Crystal record: Fr2Li3IBr4 (Cm)

This crystal was modelled from Fr2Li3I5 (C2/m; itself a constructed crystal) by replacing 80% of the I by Br in an ordered pattern.

r2SCAN: meta-GGA DFT (our DFT code), gave the structure
HSE06: hybrid DFT (VASP), at the r2SCAN geometry
PBEsol: plane-wave DFT (our DFT code), relaxed for itself

Computing times, on virtual CPUs of a shared AMD EPYC server
Method | k-points | One run
r2SCAN (our DFT code) | 6×6×6 | 3.2 min on 1 CPU
PBEsol (our DFT code) | 6×6×6 | 2.4 min on 1 CPU
r2SCAN+D3(BJ)-ATM (our DFT code) | 6×6×6 | 1.9 min on 1 CPU
HSE06 (VASP) | 3×3×3 | not given
DD-RSH-CAM (VASP) | 3×3×3 | not given
One run is the wall time to compute the 10-atom cell from scratch, at fixed geometry with those k-points, plus any analysis of its bands, orbitals and charges, which differs between methods. One run of DD-RSH-CAM (VASP) leaves out the run for its permittivity.

Spin-orbit coupling is left out of the properties listed below, though the crystal holds I. The formation energy's elemental references include the Br2 molecule and the I2 molecule.

The crystal is monoclinic, Cm (No. 8), with a = 16.322 Å, b = 4.417 Å, c = 10.355 Å, β = 114.3°. Its sites are Li 2a (0.9924, 0, 0.0047), 2a (0.5443, 0, 0.2903), 2a (0.4519, 0, 0.6982); Br 2a (0.5009, 0, 0.4986), 2a (0.8728, 0, 0.7007), 2a (0.1255, 0, 0.3002), 2a (0.4032, 0, 0.0656); I 2a (0.6025, 0, 0.9425); Fr 2a (0.8149, 0, 0.2861), 2a (0.1916, 0, 0.7131).

Property | r2SCAN | HSE06 | PBEsol
Band gap (eV) | 4.20 | 4.58 | 3.59
Formation energy (eV/atom) | −1.863 | n/a | −1.675
Volume per atom (Å³) | 34.02 | n/a | 32.38
Mean static permittivity | n/a | n/a | 8.8
Harmonic-mean electron mass (m_e) | 0.346 | n/a | n/a

In r2SCAN the gap is direct; the valence edge is mainly I p. The hybrid DD-RSH-CAM in the program VASP disagrees on the band gap, giving 6.40 eV.

At 0 K, r2SCAN finds no imaginary vibration at the zone centre. Its r2SCAN energy of mixing from Fr2Li3I5 and Fr2Li3Br5 in the C2/m structure is +3 meV/atom.